Relaxed structures: Ti4Ru

Films of Ti4Ru with (11-20) faces were cut to different thicknesses. Each has the bulk's composition, and bare surfaces. Indices refer to the conventional cell of the ordered crystal (R-3m). On the cubic axes of the simpler crystal in which Ti and Ru aren't told apart, (11-20) is of the type {110}. The in-plane lattice was held at the bulk's, and all atoms relaxed.

The (11-20) surface of Ti4Ru (R-3m), 4.4 Å film, relaxed in r2SCAN:
10
Lattice="6.9202 -0.0057 0 -1.1652 5.1607 0 0 0 15.2099" pbc="T T F"
Ti 4.558 0.717 6.479
Ti 1.197 4.438 6.479
Ti 0.424 1.604 6.619
Ti 5.331 3.551 6.619
Ru 2.878 2.578 6.795
Ru 0 0 8.414
Ti 2.453 0.974 8.591
Ti 3.302 4.181 8.591
Ti 5.24 1.855 8.731
Ti 0.515 3.3 8.731

The (11-20) surface of Ti4Ru (R-3m), 4.4 Å film, relaxed in PBEsol:
10
Lattice="6.8516 -0.0001 0 -1.1495 5.1077 0 0 0 15.2099" pbc="T T F"
Ti 4.522 0.694 6.495
Ti 1.18 4.414 6.495
Ti 0.427 1.593 6.613
Ti 5.275 3.514 6.613
Ru 2.851 2.554 6.808
Ru 0 0 8.402
Ti 2.424 0.96 8.597
Ti 3.278 4.147 8.597
Ti 5.18 1.86 8.715
Ti 0.522 3.248 8.715

The (11-20) surface of Ti4Ru (R-3m), 6.6 Å film, relaxed in r2SCAN:
15
Lattice="6.9202 -0.0057 0 -1.1652 5.1607 0 0 0 17.4198" pbc="T T F"
Ti 4.57 0.737 6.387
Ti 1.185 4.418 6.387
Ti 0.431 1.551 6.621
Ti 5.324 3.604 6.621
Ru 2.878 2.578 6.706
Ru 0 0 8.71
Ti 2.531 1.003 8.71
Ti 5.211 1.873 8.71
Ti 0.544 3.282 8.71
Ti 3.224 4.152 8.71
Ru 2.878 2.578 10.714
Ti 0.431 1.551 10.799
Ti 5.324 3.604 10.799
Ti 4.57 0.737 11.033
Ti 1.185 4.418 11.033

The (11-20) surface of Ti4Ru (R-3m), 6.6 Å film, relaxed in PBEsol:
15
Lattice="6.8516 -0.0001 0 -1.1495 5.1077 0 0 0 17.4198" pbc="T T F"
Ti 4.535 0.698 6.442
Ti 1.168 4.41 6.442
Ti 0.427 1.534 6.632
Ti 5.275 3.574 6.632
Ru 2.851 2.554 6.718
Ru 0 0 8.71
Ti 2.498 0.993 8.71
Ti 5.139 1.897 8.71
Ti 0.563 3.211 8.71
Ti 3.204 4.115 8.71
Ru 2.851 2.554 10.702
Ti 0.427 1.534 10.788
Ti 5.275 3.574 10.788
Ti 4.535 0.698 10.978
Ti 1.168 4.41 10.978

The (11-20) surface of Ti4Ru (R-3m), 8.8 Å film, relaxed in r2SCAN:
20
Lattice="6.9202 -0.0057 0 -1.1652 5.1607 0 0 0 19.6296" pbc="T T F"
Ti 4.572 0.728 6.381
Ti 1.183 4.427 6.381
Ti 0.42 1.548 6.622
Ti 5.335 3.607 6.622
Ru 2.878 2.578 6.718
Ru 0 0 8.677
Ti 2.524 1.022 8.673
Ti 5.233 1.866 8.673
Ti 0.522 3.289 8.673
Ti 3.231 4.133 8.673
Ti 4.565 0.706 10.956
Ti 0.354 1.555 10.957
Ru 2.878 2.578 10.952
Ti 5.401 3.6 10.957
Ti 1.19 4.449 10.956
Ru 0 0 12.912
Ti 2.458 1.03 13.008
Ti 3.297 4.125 13.008
Ti 5.226 1.844 13.249
Ti 0.529 3.311 13.249

The (11-20) surface of Ti4Ru (R-3m), 8.8 Å film, relaxed in PBEsol:
20
Lattice="6.8516 -0.0001 0 -1.1495 5.1077 0 0 0 19.6296" pbc="T T F"
Ti 4.529 0.692 6.436
Ti 1.173 4.416 6.436
Ti 0.419 1.533 6.645
Ti 5.283 3.574 6.645
Ru 2.851 2.554 6.75
Ru 0 0 8.679
Ti 2.496 1.015 8.696
Ti 5.167 1.867 8.679
Ti 0.535 3.24 8.679
Ti 3.206 4.092 8.696
Ti 0.355 1.539 10.933
Ti 5.347 3.569 10.933
Ti 4.536 0.686 10.95
Ru 2.851 2.554 10.951
Ti 1.166 4.421 10.95
Ru 0 0 12.88
Ti 2.432 1.02 12.985
Ti 3.27 4.087 12.985
Ti 5.173 1.862 13.194
Ti 0.529 3.246 13.194
